Relaxed structures from a DFT study of an adlayer of CHC on Si-terminated NbSi2(10-12)

They can include metastable forms and reference structures, such as a clean host or a free molecule. Learned potentials proposed many of the starting structures, and made any amorphous part.

A slab (C24H12Nb27Si60), relaxed in rev-vdW-DF2 with the first 45 atoms held:
123
Lattice="14.3393 0 0 -4.658 10.7008 0 0 0 25" pbc="T T F"
Si 10.837 1.617 6
Si 6.56 2.243 6.037
Si -0.275 5.184 6
Si 9.787 5.81 6.037
Si 2.952 8.751 6
Si -1.325 9.377 6.037
Si 13.782 0.504 6.487
Si 2.67 4.071 6.487
Si 5.897 7.638 6.487
Nb 8.364 0.541 6.881
Si 4.105 1.081 6.863
Nb 11.592 4.108 6.881
Si 7.332 4.648 6.863
Nb 0.479 7.674 6.881
Si 10.559 8.215 6.863
Nb 0.284 2.986 7.313
Nb 3.511 6.553 7.313
Nb 6.738 10.12 7.313
Nb 1.702 0.082 7.744
Nb 4.929 3.648 7.744
Nb 8.156 7.215 7.744
Si 9.119 3.031 7.763
Si -1.993 6.598 7.763
Si 1.234 10.165 7.763
Si 12.238 1.901 8.138
Si 1.126 5.468 8.138
Si 4.353 9.035 8.138
Si 6.803 2.023 8.588
Si 2.526 2.649 8.626
Si 10.03 5.59 8.588
Si 5.753 6.216 8.626
Si -1.082 9.157 8.588
Si 8.981 9.783 8.626
Si 9.748 0.911 9.076
Si -1.364 4.478 9.076
Si 1.863 8.045 9.076
Nb 4.331 0.947 9.47
Si 0.071 1.487 9.451
Nb 7.558 4.514 9.47
Si 3.298 5.054 9.451
Nb 10.785 8.081 9.47
Si 6.525 8.621 9.451
Nb 10.589 3.393 9.901
Nb -0.523 6.96 9.901
Nb 2.704 10.526 9.901
Si 5.095 3.422 10.348
Si 8.313 7.019 10.304
Nb 4.084 7.642 10.32
Si -2.775 10.58 10.343
Nb 12.004 0.527 10.384
Nb 0.904 3.991 10.363
Si 11.427 5.901 10.596
Si 8.248 2.272 10.729
Si 0.376 9.399 10.698
Si 1.734 6.579 11.147
Si 9.286 9.656 11.137
Si 2.897 2.392 11.244
Si 12.846 3.013 11.222
Si 5.982 6.043 11.219
Si 4.966 10.141 11.196
Si 8.949 4.922 11.581
Si 5.755 1.31 11.661
Si -2.216 8.474 11.678
Nb 0.398 1.389 12.021
Nb 3.56 4.941 12.074
Si -0.826 5.531 12.092
Nb 6.874 8.489 12.079
Si 10.386 1.932 12.158
Si 2.597 9.031 12.228
Nb 3.452 0.114 12.403
Nb 6.684 3.853 12.422
Nb 9.768 7.318 12.43
Nb 11.18 4.583 12.759
Si 4.303 7.289 12.834
Nb 0.04 7.977 12.806
Nb 7.92 0.809 12.943
Si 12.29 0.168 13.027
Si 1.197 3.65 13.029
C 8.909 9.292 13.003
Si 7.469 6.104 13.517
C 0.308 5.41 13.629
Si 1.995 6.237 13.738
Si -2.304 6.902 13.704
Si 5.314 10.026 13.715
Si 3.909 2.333 13.846
C 10.278 2.833 13.886
C 2.012 8.059 13.875
C 5.449 8.176 13.942
C 13.396 1.348 13.959
Si 8.484 3.167 14.043
C 5.406 3.32 14.033
C 2.772 3.754 14.003
Si 1.005 10.542 14.031
Si 12.897 3.125 14.092
C 10.176 5.687 14.06
C 9.846 8.976 14.059
Si -3.27 10.365 14.092
C 6.653 7.558 14.325
C 0.36 1.128 14.456
C -0.033 4.281 14.492
C 4.054 0.679 14.63
C 6.308 4.127 14.568
C 3.082 5.008 14.557
C 9.04 6.17 14.602
C 1.165 8.83 14.708
C 11.236 3.26 14.812
C -1.585 10.366 14.803
C 7.822 1.841 15.033
H 7.311 8.11 15.015
H 9.442 8.671 15.034
H 0.84 1.897 15.074
C 7.261 0.682 15.194
H 3.93 5.179 15.228
H -1.244 9.39 15.165
H 0.522 4.189 15.437
H 8.991 6.724 15.547
C -2.147 7.149 15.514
H 6.523 4.493 15.574
H 10.926 3.795 15.717
H 0.791 8.456 15.671
H 7.13 0.049 16.075
C -1.967 7.264 16.717
H -1.819 7.374 17.772

A slab (C24H12Nb27Si60), relaxed in rev-vdW-DF2 with the first 45 atoms held:
123
Lattice="14.3393 0 0 -4.658 10.7008 0 0 0 25" pbc="T T F"
Si 10.837 1.617 6
Si 6.56 2.243 6.037
Si -0.275 5.184 6
Si 9.787 5.81 6.037
Si 2.952 8.751 6
Si -1.325 9.377 6.037
Si 13.782 0.504 6.487
Si 2.67 4.071 6.487
Si 5.897 7.638 6.487
Nb 8.364 0.541 6.881
Si 4.105 1.081 6.863
Nb 11.592 4.108 6.881
Si 7.332 4.648 6.863
Nb 0.479 7.674 6.881
Si 10.559 8.215 6.863
Nb 0.284 2.986 7.313
Nb 3.511 6.553 7.313
Nb 6.738 10.12 7.313
Nb 1.702 0.082 7.744
Nb 4.929 3.648 7.744
Nb 8.156 7.215 7.744
Si 9.119 3.031 7.763
Si -1.993 6.598 7.763
Si 1.234 10.165 7.763
Si 12.238 1.901 8.138
Si 1.126 5.468 8.138
Si 4.353 9.035 8.138
Si 6.803 2.023 8.588
Si 2.526 2.649 8.626
Si 10.03 5.59 8.588
Si 5.753 6.216 8.626
Si -1.082 9.157 8.588
Si 8.981 9.783 8.626
Si 9.748 0.911 9.076
Si -1.364 4.478 9.076
Si 1.863 8.045 9.076
Nb 4.331 0.947 9.47
Si 0.071 1.487 9.451
Nb 7.558 4.514 9.47
Si 3.298 5.054 9.451
Nb 10.785 8.081 9.47
Si 6.525 8.621 9.451
Nb 10.589 3.393 9.901
Nb -0.523 6.96 9.901
Nb 2.704 10.526 9.901
Nb 12.026 0.474 10.336
Nb 0.891 4.024 10.339
Si 8.286 7.016 10.329
Nb 4.087 7.634 10.314
Si -2.784 10.585 10.343
Si 5.087 3.428 10.353
Si 8.25 2.296 10.624
Si 11.455 5.84 10.678
Si 0.34 9.446 10.709
Si 12.841 2.957 11.121
Si 9.285 9.591 11.149
Si 5.005 10.146 11.139
Si 1.727 6.537 11.173
Si 2.836 2.438 11.288
Si 6.03 6.019 11.27
Si 5.755 1.266 11.64
Si 8.888 4.878 11.633
Si -2.221 8.495 11.677
Nb 0.354 1.324 12.047
Si 10.463 1.798 12.056
Nb 6.88 8.491 12.137
Si 2.619 9.085 12.078
Nb 3.629 4.936 12.182
Si -0.684 5.516 12.158
Nb 3.416 0.181 12.442
Nb 6.68 3.669 12.423
Nb 9.778 7.248 12.461
Nb 8.059 0.888 12.728
Si 4.333 7.345 12.813
Si 0.814 3.758 12.948
Nb 11.185 4.503 12.927
Nb 0.022 7.984 12.876
Si 12.242 0.139 12.989
C 8.922 9.216 13.017
Si 9.14 3.206 13.538
Si -1.256 3.002 13.646
Si -2.282 6.832 13.624
Si 1.909 6.582 13.683
Si 3.655 2.645 13.842
C 4.96 3.958 13.784
Si 7.091 5.969 13.814
C 2.1 8.444 13.8
C 13.32 1.234 13.999
C 2.302 3.918 14.018
C 5.374 8.284 13.967
Si 5.234 10.149 13.995
C 9.858 5.464 14.101
C 9.861 8.91 14.079
Si -3.289 10.346 14.141
Si 5.718 0.386 14.22
C 7.65 2.541 14.204
C 6.544 7.644 14.395
C 0.284 1.061 14.511
C 5.995 4.512 14.51
C 3.93 0.959 14.575
C 2.658 5.175 14.554
C 8.81 6.095 14.619
C 1.311 9.284 14.622
C -0.809 7.476 14.741
C 7.15 1.401 14.848
C -1.602 10.559 14.824
C 11.988 3.991 14.959
H 9.445 8.604 15.049
H 0.748 1.884 15.073
H 7.211 8.159 15.103
H -1.145 9.663 15.245
H 3.473 5.296 15.276
H 6.337 4.127 15.482
H 8.867 6.696 15.535
C -1.811 7.115 15.48
H 0.994 8.886 15.596
H 7.674 0.98 15.72
C 5.84 10.636 15.671
C 12.359 3.808 16.126
H -2.175 6.816 16.457
C 10.805 0.365 16.772
H 12.703 3.619 17.124
H 11.079 0.731 17.741

A slab (C24H12Nb27Si60), relaxed in rev-vdW-DF2 with the first 45 atoms held:
123
Lattice="14.3393 0 0 -4.658 10.7008 0 0 0 25" pbc="T T F"
Si 10.837 1.617 6
Si 6.56 2.243 6.037
Si -0.275 5.184 6
Si 9.787 5.81 6.037
Si 2.952 8.751 6
Si -1.325 9.377 6.037
Si 13.782 0.504 6.487
Si 2.67 4.071 6.487
Si 5.897 7.638 6.487
Nb 8.364 0.541 6.881
Si 4.105 1.081 6.863
Nb 11.592 4.108 6.881
Si 7.332 4.648 6.863
Nb 0.479 7.674 6.881
Si 10.559 8.215 6.863
Nb 0.284 2.986 7.313
Nb 3.511 6.553 7.313
Nb 6.738 10.12 7.313
Nb 1.702 0.082 7.744
Nb 4.929 3.648 7.744
Nb 8.156 7.215 7.744
Si 9.119 3.031 7.763
Si -1.993 6.598 7.763
Si 1.234 10.165 7.763
Si 12.238 1.901 8.138
Si 1.126 5.468 8.138
Si 4.353 9.035 8.138
Si 6.803 2.023 8.588
Si 2.526 2.649 8.626
Si 10.03 5.59 8.588
Si 5.753 6.216 8.626
Si -1.082 9.157 8.588
Si 8.981 9.783 8.626
Si 9.748 0.911 9.076
Si -1.364 4.478 9.076
Si 1.863 8.045 9.076
Nb 4.331 0.947 9.47
Si 0.071 1.487 9.451
Nb 7.558 4.514 9.47
Si 3.298 5.054 9.451
Nb 10.785 8.081 9.47
Si 6.525 8.621 9.451
Nb 10.589 3.393 9.901
Nb -0.523 6.96 9.901
Nb 2.704 10.526 9.901
Si 8.309 7 10.308
Nb 4.087 7.633 10.316
Si -2.772 10.586 10.335
Nb 11.996 0.519 10.381
Si 5.104 3.435 10.372
Nb 0.907 3.995 10.376
Si 11.431 5.89 10.597
Si 8.25 2.296 10.731
Si 0.379 9.4 10.697
Si 9.285 9.671 11.14
Si 2.886 2.399 11.218
Si 12.843 3.012 11.231
Si 1.728 6.597 11.162
Si 4.972 10.126 11.194
Si 5.984 6.027 11.251
Si 5.718 1.321 11.623
Si 8.915 4.875 11.622
Si -2.202 8.488 11.666
Nb 0.414 1.401 12.02
Nb 3.545 4.96 12.058
Si -0.807 5.545 12.131
Nb 6.908 8.491 12.056
Si 2.582 8.996 12.194
Si 10.354 1.941 12.26
Nb 3.436 0.13 12.414
Nb 9.781 7.315 12.414
Nb 6.694 3.785 12.46
Nb 7.899 0.776 12.844
Nb 11.167 4.565 12.773
Si 4.324 7.304 12.834
Nb 0.065 8.044 12.833
Si 12.212 0.221 13.022
C 8.885 9.284 12.999
Si 1.305 3.569 13.091
Si 7.483 6.117 13.487
C 0.362 5.35 13.636
Si -2.294 6.886 13.664
Si 2.012 6.235 13.768
Si 5.364 10.066 13.822
Si 4.102 2.369 13.906
C 2.038 8.061 13.894
C 5.468 8.204 13.936
C 13.375 1.345 13.955
C 10.176 2.963 14.038
C 2.921 3.76 14.017
C 10.167 5.717 14.048
C 9.83 8.989 14.042
Si 1.009 10.577 13.966
Si 12.882 3.124 14.083
Si -3.288 10.376 14.084
C 5.733 3.065 14.248
Si 8.333 2.919 14.294
C 6.66 7.568 14.311
C 0.328 1.123 14.465
C 0.012 4.226 14.491
C 3.185 5.04 14.539
C 4.048 0.676 14.597
C 9.046 6.207 14.591
C 1.261 8.906 14.73
C 6.705 3.805 14.836
C -1.605 10.382 14.795
C 11.23 3.315 14.872
C 8.739 0.022 15.042
C 8.157 1.234 14.956
H 7.323 8.106 15.007
H 9.445 8.661 15.017
H 0.8 1.881 15.102
H 4.052 5.258 15.173
H -1.261 9.407 15.16
H 0.529 4.145 15.46
H 8.989 6.759 15.536
C -2.056 7.133 15.463
H 3.64 9.9 15.624
H 6.627 4.524 15.66
H 0.898 8.573 15.711
H 11.026 3.848 15.809
C -1.84 7.24 16.66
H -1.657 7.348 17.711

A slab (C28H14Nb27Si60), relaxed in rev-vdW-DF2 with the first 45 atoms held:
129
Lattice="14.3393 0 0 -4.658 10.7008 0 0 0 25" pbc="T T F"
Si 10.837 1.617 6
Si 6.56 2.243 6.037
Si -0.275 5.184 6
Si 9.787 5.81 6.037
Si 2.952 8.751 6
Si -1.325 9.377 6.037
Si 13.782 0.504 6.487
Si 2.67 4.071 6.487
Si 5.897 7.638 6.487
Nb 8.364 0.541 6.881
Si 4.105 1.081 6.863
Nb 11.592 4.108 6.881
Si 7.332 4.648 6.863
Nb 0.479 7.674 6.881
Si 10.559 8.215 6.863
Nb 0.284 2.986 7.313
Nb 3.511 6.553 7.313
Nb 6.738 10.12 7.313
Nb 1.702 0.082 7.744
Nb 4.929 3.648 7.744
Nb 8.156 7.215 7.744
Si 9.119 3.031 7.763
Si -1.993 6.598 7.763
Si 1.234 10.165 7.763
Si 12.238 1.901 8.138
Si 1.126 5.468 8.138
Si 4.353 9.035 8.138
Si 6.803 2.023 8.588
Si 2.526 2.649 8.626
Si 10.03 5.59 8.588
Si 5.753 6.216 8.626
Si -1.082 9.157 8.588
Si 8.981 9.783 8.626
Si 9.748 0.911 9.076
Si -1.364 4.478 9.076
Si 1.863 8.045 9.076
Nb 4.331 0.947 9.47
Si 0.071 1.487 9.451
Nb 7.558 4.514 9.47
Si 3.298 5.054 9.451
Nb 10.785 8.081 9.47
Si 6.525 8.621 9.451
Nb 10.589 3.393 9.901
Nb -0.523 6.96 9.901
Nb 2.704 10.526 9.901
Nb 12.001 0.494 10.311
Si 5.087 3.42 10.344
Nb 4.107 7.641 10.338
Nb 0.914 4.013 10.396
Si 8.319 7.037 10.357
Si -2.78 10.583 10.368
Si 8.255 2.29 10.689
Si 11.47 5.855 10.711
Si 0.352 9.396 10.739
Si 1.743 6.595 11.11
Si 12.812 3.014 11.219
Si 9.31 9.624 11.159
Si 2.86 2.447 11.327
Si 5.009 10.178 11.257
Si 9.022 4.893 11.44
Si 6.097 6.062 11.357
Si 5.761 1.294 11.613
Si -2.209 8.467 11.774
Nb 0.27 1.362 12.023
Nb 3.697 5.029 12.033
Si -0.647 5.375 11.957
Si 10.382 1.955 12.102
Nb 6.918 8.504 12.08
Si 2.562 9.147 12.152
Nb 3.462 0.149 12.425
Nb 6.617 3.673 12.444
Nb 9.816 7.284 12.506
Si 12.36 0.266 12.833
Nb 8.022 0.897 12.803
Nb 0.093 7.866 12.832
Si 1.461 4.109 12.938
Nb 11.286 4.481 12.886
Si 4.286 7.553 12.893
C 8.805 9.223 13.088
C 9.171 4.95 13.299
C -1.258 5.412 13.734
C 4.724 4.087 13.755
C 1.976 8.328 13.818
Si 3.585 2.6 13.867
Si 6.827 6.151 13.913
Si 2.3 6.445 13.898
Si -2.279 6.995 13.957
C 5.36 8.546 14.029
C 7.516 2.604 14.126
Si 9.308 3.064 14.116
C 8.638 5.954 14.176
C 9.765 9.175 14.162
Si -3.397 10.681 14.196
Si 5.723 0.275 14.285
C 0.76 1.808 14.265
Si -0.985 2.386 14.274
C 11.389 0.464 14.434
C 1.76 2.929 14.413
C 3.966 0.893 14.534
C -1.378 4.201 14.535
C 5.792 4.645 14.485
C 6.488 7.872 14.473
Si 5.028 10.333 14.533
C 1.197 9.15 14.68
C -1.667 10.579 14.773
C 7.048 1.482 14.853
H 9.455 8.722 15.116
C 12.075 1.355 15.201
H 9.097 6.04 15.174
H 7.203 8.361 15.154
H -1.337 9.632 15.213
H 1.764 3.447 15.389
H 6.142 4.204 15.431
H -1.766 4.362 15.555
C 2.389 6.075 15.683
H 0.9 8.746 15.66
H 7.535 1.175 15.79
C -2.438 7.252 15.766
C 9.849 3.254 15.852
H 11.773 1.58 16.233
C 4.577 10.209 16.32
C 2.446 5.821 16.874
C 10.059 3.591 17.005
C -2.56 7.471 16.96
C 4.234 10.137 17.488
H 2.504 5.603 17.921
H 10.26 3.865 18.022
H -2.659 7.666 18.009
H 3.942 10.067 18.516

A slab (C28H14Nb27Si60), relaxed in rev-vdW-DF2 with the first 45 atoms held:
129
Lattice="14.3393 0 0 -4.658 10.7008 0 0 0 25" pbc="T T F"
Si 10.837 1.617 6
Si 6.56 2.243 6.037
Si -0.275 5.184 6
Si 9.787 5.81 6.037
Si 2.952 8.751 6
Si -1.325 9.377 6.037
Si 13.782 0.504 6.487
Si 2.67 4.071 6.487
Si 5.897 7.638 6.487
Nb 8.364 0.541 6.881
Si 4.105 1.081 6.863
Nb 11.592 4.108 6.881
Si 7.332 4.648 6.863
Nb 0.479 7.674 6.881
Si 10.559 8.215 6.863
Nb 0.284 2.986 7.313
Nb 3.511 6.553 7.313
Nb 6.738 10.12 7.313
Nb 1.702 0.082 7.744
Nb 4.929 3.648 7.744
Nb 8.156 7.215 7.744
Si 9.119 3.031 7.763
Si -1.993 6.598 7.763
Si 1.234 10.165 7.763
Si 12.238 1.901 8.138
Si 1.126 5.468 8.138
Si 4.353 9.035 8.138
Si 6.803 2.023 8.588
Si 2.526 2.649 8.626
Si 10.03 5.59 8.588
Si 5.753 6.216 8.626
Si -1.082 9.157 8.588
Si 8.981 9.783 8.626
Si 9.748 0.911 9.076
Si -1.364 4.478 9.076
Si 1.863 8.045 9.076
Nb 4.331 0.947 9.47
Si 0.071 1.487 9.451
Nb 7.558 4.514 9.47
Si 3.298 5.054 9.451
Nb 10.785 8.081 9.47
Si 6.525 8.621 9.451
Nb 10.589 3.393 9.901
Nb -0.523 6.96 9.901
Nb 2.704 10.526 9.901
Nb 0.914 4.059 10.297
Si 8.303 7.028 10.345
Nb 4.097 7.641 10.338
Si -2.793 10.585 10.343
Nb 12.009 0.506 10.355
Si 5.1 3.441 10.364
Si 8.264 2.279 10.634
Si 11.492 5.828 10.661
Si 0.34 9.445 10.722
Si 12.856 3.024 11.192
Si 1.705 6.55 11.178
Si 9.265 9.6 11.189
Si 5.005 10.175 11.194
Si 2.801 2.441 11.272
Si 6.039 6.013 11.355
Si 9.046 4.859 11.465
Si 5.746 1.311 11.629
Si -2.241 8.502 11.661
Nb 0.317 1.351 12.044
Nb 6.905 8.477 12.126
Si 10.416 1.897 12.165
Nb 3.565 4.949 12.156
Si -0.683 5.468 12.158
Si 2.691 9.169 12.161
Nb 3.406 0.2 12.419
Nb 6.733 3.667 12.444
Nb 9.844 7.207 12.44
Nb 8.059 0.919 12.75
Si 4.374 7.367 12.818
Si 0.854 3.714 12.856
Nb 11.264 4.405 12.869
Nb -0.077 7.982 12.926
Si 12.049 0.203 13.031
C 8.893 9.127 13.044
C 9.182 4.972 13.332
C 4.967 3.954 13.664
Si 1.867 6.607 13.669
Si 3.644 2.682 13.807
C 2.006 8.455 13.797
C 10.325 0.907 13.935
Si 6.841 6.206 13.89
Si -2.42 6.726 13.904
C 2.279 3.957 14.009
C 5.326 8.453 13.961
C 13.216 1.244 14.062
C 7.715 2.655 14.146
C 8.638 6.019 14.127
C 9.843 8.944 14.096
Si -3.337 10.425 14.07
Si 5.718 0.452 14.166
C 5.908 4.653 14.444
Si 4.621 10.098 14.361
C 3.914 1.006 14.541
C 0.217 1.167 14.451
C 2.624 5.21 14.545
C 6.49 7.904 14.494
C 1.241 9.336 14.596
Si 9.344 3.361 14.714
C 12.262 4.553 14.682
C 7.13 1.55 14.802
Si 12.182 2.601 14.783
C -0.849 7.489 14.786
C -1.646 10.63 14.79
H 0.62 1.927 15.133
C 10.492 1.885 15.088
H 9.108 6.225 15.098
H 9.483 8.576 15.069
H 7.122 8.448 15.211
H 3.435 5.337 15.271
H -1.23 9.735 15.255
H 6.25 4.258 15.414
C -1.805 7.205 15.636
H 0.923 8.985 15.588
H 7.482 1.217 15.791
C -1.478 4.024 15.751
H 10.303 1.459 16.087
C 4.299 10.009 16.171
C 9.265 4.222 16.346
H -1.075 4.386 16.695
H -2.022 7.08 16.694
C 4.068 9.868 17.36
C 9.219 4.637 17.491
H 3.869 9.754 18.407
H 9.167 5.016 18.492

A slab (C28H14Nb27Si60), relaxed in rev-vdW-DF2 with the first 45 atoms held:
129
Lattice="14.3393 0 0 -4.658 10.7008 0 0 0 25" pbc="T T F"
Si 10.837 1.617 6
Si 6.56 2.243 6.037
Si -0.275 5.184 6
Si 9.787 5.81 6.037
Si 2.952 8.751 6
Si -1.325 9.377 6.037
Si 13.782 0.504 6.487
Si 2.67 4.071 6.487
Si 5.897 7.638 6.487
Nb 8.364 0.541 6.881
Si 4.105 1.081 6.863
Nb 11.592 4.108 6.881
Si 7.332 4.648 6.863
Nb 0.479 7.674 6.881
Si 10.559 8.215 6.863
Nb 0.284 2.986 7.313
Nb 3.511 6.553 7.313
Nb 6.738 10.12 7.313
Nb 1.702 0.082 7.744
Nb 4.929 3.648 7.744
Nb 8.156 7.215 7.744
Si 9.119 3.031 7.763
Si -1.993 6.598 7.763
Si 1.234 10.165 7.763
Si 12.238 1.901 8.138
Si 1.126 5.468 8.138
Si 4.353 9.035 8.138
Si 6.803 2.023 8.588
Si 2.526 2.649 8.626
Si 10.03 5.59 8.588
Si 5.753 6.216 8.626
Si -1.082 9.157 8.588
Si 8.981 9.783 8.626
Si 9.748 0.911 9.076
Si -1.364 4.478 9.076
Si 1.863 8.045 9.076
Nb 4.331 0.947 9.47
Si 0.071 1.487 9.451
Nb 7.558 4.514 9.47
Si 3.298 5.054 9.451
Nb 10.785 8.081 9.47
Si 6.525 8.621 9.451
Nb 10.589 3.393 9.901
Nb -0.523 6.96 9.901
Nb 2.704 10.526 9.901
Nb 12.003 0.486 10.319
Si 5.073 3.422 10.348
Nb 4.1 7.635 10.346
Nb 0.916 4.018 10.39
Si 8.31 7.037 10.354
Si -2.783 10.583 10.378
Si 8.249 2.293 10.675
Si 11.474 5.853 10.654
Si 0.337 9.41 10.709
Si 1.723 6.571 11.11
Si 12.858 3.016 11.232
Si 9.302 9.616 11.151
Si 2.836 2.421 11.33
Si 6.064 6.056 11.342
Si 5.011 10.159 11.256
Si 8.975 4.904 11.467
Si 5.77 1.302 11.599
Si -2.197 8.47 11.72
Nb 3.643 5.003 12.04
Nb 0.266 1.318 12.075
Si 10.365 1.922 12.072
Si -0.7 5.435 12.091
Nb 6.925 8.503 12.078
Si 2.551 9.144 12.054
Nb 3.506 0.12 12.413
Nb 6.613 3.673 12.435
Nb 9.81 7.281 12.499
Nb 8.023 0.901 12.775
Nb 11.22 4.435 12.787
Si 12.314 0.286 12.851
Si 4.132 7.488 12.94
Nb 0.089 7.879 12.924
Si 1.338 4.062 12.988
C 8.86 9.264 13.072
C 9.189 4.996 13.345
C 4.701 4.04 13.738
C 2.134 8.327 13.723
Si 3.606 2.522 13.842
Si 2.11 6.359 13.848
Si -2.33 6.669 13.78
Si 6.777 6.109 13.893
C 5.274 8.485 13.995
C 7.574 2.627 14.102
Si 9.364 3.083 14.151
C 8.582 5.954 14.201
C 9.809 9.123 14.155
Si -3.242 10.518 14.181
Si 5.82 0.269 14.254
C 0.884 1.596 14.34
C 1.797 2.798 14.402
C 12.452 4.19 14.362
C 6.42 7.832 14.416
C 11.342 0.321 14.463
C 4.056 0.838 14.53
C 5.761 4.592 14.476
Si 4.949 10.268 14.502
Si -0.858 1.969 14.624
C 1.431 9.158 14.647
C 7.111 1.51 14.836
C -0.755 7.359 14.763
C -1.52 10.477 14.782
H 7.142 8.328 15.084
H 9.439 8.719 15.11
C -0.956 3.755 15.187
H 9.029 6.076 15.201
H -1.13 9.55 15.204
C 12.121 0.946 15.387
H 1.811 3.322 15.375
H 6.116 4.15 15.419
C 2.334 6.084 15.647
C -1.704 6.991 15.57
H 1.222 8.739 15.642
H 7.596 1.216 15.779
C 9.855 3.068 15.91
H -0.385 4.267 15.969
C 4.488 10.107 16.288
H 11.828 1.025 16.444
H -1.988 6.777 16.596
C 2.484 5.839 16.832
C 10.023 3.172 17.113
C 4.148 9.985 17.453
H 2.636 5.637 17.873
H 10.187 3.241 18.169
H 3.855 9.875 18.477

A slab (C28H14Nb27Si60), relaxed in rev-vdW-DF2 with the first 45 atoms held:
129
Lattice="14.3393 0 0 -4.658 10.7008 0 0 0 25" pbc="T T F"
Si 10.837 1.617 6
Si 6.56 2.243 6.037
Si -0.275 5.184 6
Si 9.787 5.81 6.037
Si 2.952 8.751 6
Si -1.325 9.377 6.037
Si 13.782 0.504 6.487
Si 2.67 4.071 6.487
Si 5.897 7.638 6.487
Nb 8.364 0.541 6.881
Si 4.105 1.081 6.863
Nb 11.592 4.108 6.881
Si 7.332 4.648 6.863
Nb 0.479 7.674 6.881
Si 10.559 8.215 6.863
Nb 0.284 2.986 7.313
Nb 3.511 6.553 7.313
Nb 6.738 10.12 7.313
Nb 1.702 0.082 7.744
Nb 4.929 3.648 7.744
Nb 8.156 7.215 7.744
Si 9.119 3.031 7.763
Si -1.993 6.598 7.763
Si 1.234 10.165 7.763
Si 12.238 1.901 8.138
Si 1.126 5.468 8.138
Si 4.353 9.035 8.138
Si 6.803 2.023 8.588
Si 2.526 2.649 8.626
Si 10.03 5.59 8.588
Si 5.753 6.216 8.626
Si -1.082 9.157 8.588
Si 8.981 9.783 8.626
Si 9.748 0.911 9.076
Si -1.364 4.478 9.076
Si 1.863 8.045 9.076
Nb 4.331 0.947 9.47
Si 0.071 1.487 9.451
Nb 7.558 4.514 9.47
Si 3.298 5.054 9.451
Nb 10.785 8.081 9.47
Si 6.525 8.621 9.451
Nb 10.589 3.393 9.901
Nb -0.523 6.96 9.901
Nb 2.704 10.526 9.901
Nb 11.996 0.484 10.318
Si 5.092 3.44 10.347
Si 8.308 7.034 10.344
Nb 0.914 4.013 10.4
Nb 4.095 7.64 10.354
Si -2.797 10.576 10.382
Si 8.239 2.299 10.692
Si 11.478 5.843 10.669
Si 0.332 9.406 10.703
Si 1.72 6.566 11.12
Si 12.854 3.007 11.218
Si 6.074 6.045 11.21
Si 9.286 9.601 11.151
Si 2.816 2.395 11.32
Si 4.995 10.174 11.276
Si 9.025 4.915 11.424
Si 5.746 1.317 11.619
Si -2.215 8.45 11.72
Nb 0.238 1.296 12.092
Si 10.347 1.921 12.081
Nb 3.673 5.042 12.102
Si -0.712 5.428 12.094
Nb 6.892 8.493 12.052
Si 2.508 9.183 12.068
Nb 3.487 0.085 12.408
Nb 6.608 3.721 12.467
Nb 9.79 7.258 12.498
Nb 7.987 0.92 12.803
Nb 11.239 4.405 12.799
Si 12.271 0.267 12.851
Nb 0.077 7.868 12.921
Si 1.347 3.999 12.976
Si 4.023 7.511 12.961
C 8.829 9.248 13.06
C 9.13 4.878 13.3
C 4.753 3.651 13.573
Si 6.775 6.139 13.647
C 2.124 8.288 13.72
Si 1.991 6.304 13.821
Si -2.348 6.647 13.786
Si 3.516 2.356 13.863
C 5.175 4.913 14.039
C 5.224 8.447 13.994
C 7.455 2.616 14.148
Si 9.265 3.052 14.134
C 8.531 5.897 14.12
C 9.759 9.078 14.154
Si -3.283 10.451 14.192
Si 5.785 0.212 14.292
C 0.826 1.519 14.364
C 1.74 2.73 14.401
C 12.458 4.115 14.384
C 6.376 7.77 14.364
C 11.293 0.28 14.461
Si 4.902 10.231 14.507
C 4.007 0.731 14.581
Si 13.431 1.908 14.666
C 1.428 9.105 14.662
C -0.738 7.284 14.753
C -1.562 10.356 14.779
C 7.053 1.471 14.877
H 7.118 8.241 15.027
H 4.89 5.245 15.051
H 9.371 8.682 15.106
C -0.987 3.687 15.249
H 8.903 6.002 15.151
H -1.177 9.416 15.172
C 12.067 0.882 15.404
H 1.746 3.272 15.365
C 2.268 6.037 15.62
C -1.677 6.903 15.568
H 1.22 8.671 15.651
H 7.576 1.176 15.798
C 9.818 3.062 15.874
H -0.436 4.192 16.049
C 4.458 10.069 16.298
H 11.765 0.941 16.459
H -1.928 6.638 16.59
C 2.473 5.779 16.795
C 10.017 3.159 17.072
C 4.137 9.952 17.468
H 2.664 5.572 17.829
H 10.212 3.223 18.123
H 3.858 9.846 18.497
